Relaxed surfaces of HgZn3Pt4 (P4/nmm)

Miller indices refer to the conventional cell with roughly a = 2.9 Å, c = 29.2 Å. A slab's termination, or an adsorbate's site, needn't be the most stable one. Unless it was free, the lattice is the bulk crystal's, which may come from another functional.

A (001) slab (2 Hg, 8 Pt and 6 Zn atoms), relaxed in r2SCAN:
16
Lattice="2.8689 0 0 0 2.8689 0 0 0 41.0665" pbc="T T F"
Hg 2.152 2.152 7.063
Pt 0.717 0.717 9.276
Zn 2.152 2.152 10.947
Pt 0.717 0.717 12.683
Zn 2.152 2.152 14.402
Pt 0.717 0.717 16.125
Zn 2.152 2.152 17.861
Pt 0.717 0.717 19.531
Pt 2.152 2.152 21.535
Zn 0.717 0.717 23.206
Pt 2.152 2.152 24.942
Zn 0.717 0.717 26.664
Pt 2.152 2.152 28.384
Zn 0.717 0.717 30.119
Pt 2.152 2.152 31.79
Hg 0.717 0.717 34.003
